Relaxed structures from a DFT study of N on Si's site next to Sn on Si's site in Si (Fd-3m)

They can include metastable forms, forms that only their symmetry keeps from distorting, and reference structures, such as a clean host or a free molecule. Many lattices were held, and may come from another functional. Learned potentials proposed many of the starting structures, and made any amorphous part.

A supercell with the defect (1 N, 62 Si and 1 Sn atoms, charge -1), relaxed in r2SCAN:
64
Lattice="10.8884 0 0 0 0 10.8885 0 -10.8885 0" pbc="T T T"
Si 3.552 -1.709 0.531
Si 5.776 -10.31 0.571
Si 0.643 -10.189 0.709
Si 3.375 -7.456 0.707
Si 8.793 -7.514 0.672
Si 6.134 -4.761 0.69
Si 0.73 -4.692 0.661
Si 8.835 -2.056 0.689
Si 4.781 -3.268 1.928
Si 7.36 -0.678 1.936
Si 4.72 -8.847 2.047
Si 7.465 -6.136 2.049
Si 10.22 -3.382 2.04
Si 2.052 -0.651 2.029
Si 10.168 -8.833 2.054
Si 2.033 -6.075 2.05
Si 3.373 -10.189 3.438
Si 8.782 -10.223 3.36
Si 0.675 -7.475 3.408
Si 6.122 -7.518 3.391
Si 8.853 -4.768 3.386
Si 3.422 -4.692 3.355
Si 0.7 -2.028 3.381
Si 6.121 -2.031 3.407
Si 4.769 -6.139 4.727
Si 7.497 -3.403 4.746
Si 10.231 -0.671 4.739
Si 7.463 -8.862 4.764
Si 2.029 -8.833 4.803
Si 10.204 -6.122 4.767
Si 2.041 -3.382 4.751
Si 4.754 -0.674 4.78
Si 6.126 -10.213 6.149
Si 8.855 -7.516 6.119
Si 0.698 -4.771 6.118
Si 6.146 -4.809 6.077
Si 3.394 -2.057 6.136
Si 8.876 -2.041 6.098
Si 0.724 -10.225 6.187
Si 3.416 -7.517 6.178
Si 4.731 -3.51 7.385
Si 7.542 -0.668 7.434
Si 10.211 -8.862 7.509
Si 2.037 -6.138 7.506
Si 7.499 -6.146 7.476
Si 10.227 -3.406 7.475
Si 4.754 -8.933 7.599
Si 2.148 -0.679 7.61
Si 8.823 -10.208 8.849
Si 3.393 -4.759 8.836
Si 8.896 -4.81 8.83
Si 0.675 -2.031 8.849
Si 0.695 -7.517 8.851
Si 6.12 -7.484 8.851
Sn 5.978 -1.995 8.995
Si 3.512 -10.313 9.195
Si 7.373 -8.928 10.22
Si 4.757 -6.111 10.213
Si 10.246 -6.141 10.204
Si 7.586 -3.511 10.242
Si 2.154 -3.267 10.189
Si 10.19 -0.674 10.216
Si 2.036 -8.85 10.252
N 4.337 -0.208 10.635

A supercell with the defect (1 N, 62 Si and 1 Sn atoms, charge -1), relaxed in HSE06:
64
Lattice="10.8884 0 0 0 0 10.8885 0 -10.8885 0" pbc="T T T"
Si 3.556 -1.701 0.528
Si 5.77 -10.311 0.57
Si 0.642 -10.189 0.71
Si 3.375 -7.452 0.707
Si 8.79 -7.516 0.671
Si 6.136 -4.759 0.687
Si 0.732 -4.689 0.658
Si 8.833 -2.058 0.686
Si 4.784 -3.265 1.925
Si 7.358 -0.681 1.932
Si 4.717 -8.845 2.047
Si 7.465 -6.135 2.048
Si 10.221 -3.381 2.038
Si 2.052 -0.65 2.03
Si 10.167 -8.832 2.054
Si 2.032 -6.073 2.051
Si 3.372 -10.188 3.439
Si 8.78 -10.225 3.359
Si 0.674 -7.475 3.408
Si 6.122 -7.518 3.391
Si 8.854 -4.769 3.384
Si 3.424 -4.69 3.354
Si 0.7 -2.028 3.381
Si 6.121 -2.032 3.407
Si 4.768 -6.141 4.726
Si 7.499 -3.404 4.745
Si 10.231 -0.672 4.74
Si 7.463 -8.863 4.764
Si 2.028 -8.832 4.804
Si 10.204 -6.122 4.767
Si 2.043 -3.38 4.751
Si 4.755 -0.674 4.779
Si 8.855 -7.518 6.118
Si 0.7 -4.771 6.118
Si 6.147 -4.813 6.074
Si 3.398 -2.058 6.138
Si 8.875 -2.042 6.099
Si 0.725 -10.227 6.19
Si 6.126 -10.216 6.151
Si 3.416 -7.519 6.181
Si 4.738 -3.511 7.385
Si 7.536 -0.676 7.438
Si 10.211 -8.863 7.509
Si 2.037 -6.137 7.506
Si 7.5 -6.147 7.474
Si 10.228 -3.407 7.474
Si 4.756 -8.935 7.601
Si 2.151 -0.682 7.613
Si 8.821 -10.212 8.848
Si 3.396 -4.758 8.834
Si 8.899 -4.814 8.828
Si 0.676 -2.032 8.849
Si 0.695 -7.518 8.851
Si 6.119 -7.483 8.851
Sn 5.967 -1.993 9.005
Si 3.514 -10.313 9.202
Si 7.371 -8.931 10.218
Si 4.758 -6.109 10.212
Si 10.248 -6.142 10.205
Si 7.587 -3.511 10.234
Si 2.16 -3.263 10.187
Si 10.191 -0.673 10.216
Si 2.037 -8.847 10.255
N 4.326 -0.195 10.647

A supercell with the defect (1 N, 62 Si and 1 Sn atoms, charge -1), relaxed in PBEsol:
64
Lattice="10.8884 0 0 0 0 10.8885 0 -10.8885 0" pbc="T T T"
Si 3.562 -1.716 0.522
Si 5.785 -10.313 0.571
Si 0.643 -10.191 0.713
Si 3.374 -7.459 0.708
Si 8.794 -7.511 0.671
Si 6.133 -4.763 0.695
Si 0.735 -4.685 0.655
Si 8.836 -2.057 0.691
Si 4.784 -3.263 1.923
Si 7.36 -0.676 1.932
Si 4.721 -8.852 2.046
Si 2.033 -6.072 2.049
Si 10.223 -3.384 2.039
Si 2.06 -0.655 2.023
Si 10.168 -8.831 2.056
Si 7.465 -6.138 2.053
Si 3.424 -4.685 3.35
Si 3.371 -10.189 3.439
Si 8.778 -10.223 3.357
Si 0.676 -7.473 3.406
Si 6.121 -7.521 3.393
Si 8.854 -4.767 3.385
Si 0.7 -2.026 3.381
Si 6.122 -2.028 3.408
Si 4.767 -6.133 4.724
Si 2.039 -3.383 4.749
Si 7.499 -3.4 4.745
Si 10.231 -0.662 4.737
Si 7.461 -8.866 4.766
Si 2.027 -8.831 4.803
Si 10.203 -6.121 4.767
Si 4.753 -0.672 4.781
Si 8.857 -7.521 6.117
Si 0.699 -4.771 6.119
Si 6.15 -4.807 6.076
Si 3.391 -2.059 6.135
Si 8.871 -2.035 6.101
Si 0.727 -10.226 6.19
Si 6.12 -10.212 6.155
Si 3.416 -7.514 6.178
Si 4.728 -3.512 7.387
Si 7.526 -0.674 7.448
Si 10.21 -8.868 7.51
Si 2.034 -6.14 7.507
Si 7.499 -6.148 7.475
Si 10.228 -3.402 7.472
Si 4.746 -8.932 7.599
Si 2.153 -0.675 7.61
Si 3.39 -4.761 8.838
Si 8.896 -4.806 8.824
Si 0.675 -2.027 8.847
Si 8.818 -10.208 8.852
Si 0.693 -7.523 8.851
Si 6.118 -7.484 8.853
Sn 5.946 -1.99 9.025
Si 3.514 -10.315 9.188
Si 7.374 -8.927 10.228
Si 4.755 -6.111 10.215
Si 10.248 -6.136 10.204
Si 7.583 -3.512 10.245
Si 2.162 -3.261 10.185
Si 10.19 -0.672 10.217
Si 2.038 -8.856 10.252
N 4.368 -0.23 10.606

A supercell with the defect (1 N, 62 Si and 1 Sn atoms, charge -1), relaxed in RPBE:
64
Lattice="10.8884 0 0 0 0 10.8885 0 -10.8885 0" pbc="T T T"
Si 3.562 -1.726 0.522
Si 5.795 -10.301 0.576
Si 0.645 -10.191 0.71
Si 3.376 -7.457 0.705
Si 8.798 -7.511 0.671
Si 6.136 -4.766 0.695
Si 0.732 -4.689 0.656
Si 8.838 -2.055 0.691
Si 4.783 -3.271 1.927
Si 7.363 -0.675 1.935
Si 4.722 -8.847 2.048
Si 2.033 -6.074 2.049
Si 10.223 -3.383 2.039
Si 2.061 -0.656 2.022
Si 10.17 -8.834 2.055
Si 7.468 -6.139 2.054
Si 3.373 -10.189 3.436
Si 8.78 -10.223 3.359
Si 0.676 -7.474 3.406
Si 6.121 -7.519 3.395
Si 8.855 -4.767 3.385
Si 3.424 -4.689 3.352
Si 0.7 -2.025 3.381
Si 6.121 -2.03 3.407
Si 4.766 -6.135 4.727
Si 2.039 -3.383 4.749
Si 7.499 -3.401 4.746
Si 10.228 -0.666 4.741
Si 7.461 -8.865 4.766
Si 2.028 -8.833 4.801
Si 10.204 -6.122 4.767
Si 4.754 -0.673 4.779
Si 8.856 -7.519 6.117
Si 0.698 -4.771 6.118
Si 6.149 -4.808 6.076
Si 3.392 -2.057 6.133
Si 8.867 -2.036 6.106
Si 0.724 -10.226 6.187
Si 6.122 -10.214 6.153
Si 3.415 -7.514 6.175
Si 4.725 -3.514 7.382
Si 10.209 -8.866 7.509
Si 2.033 -6.14 7.505
Si 7.499 -6.147 7.475
Si 10.228 -3.402 7.473
Si 7.521 -0.675 7.453
Si 4.748 -8.928 7.593
Si 2.15 -0.675 7.607
Si 3.39 -4.763 8.836
Si 8.897 -4.806 8.825
Si 0.677 -2.028 8.848
Si 8.819 -10.209 8.851
Si 0.69 -7.52 8.85
Si 6.12 -7.483 8.851
Sn 5.933 -1.994 9.038
Si 3.51 -10.304 9.178
Si 2.035 -8.851 10.249
Si 7.379 -8.924 10.225
Si 4.757 -6.111 10.213
Si 10.246 -6.137 10.205
Si 7.589 -3.515 10.248
Si 2.158 -3.268 10.188
Si 10.191 -0.673 10.216
N 4.368 -0.222 10.606
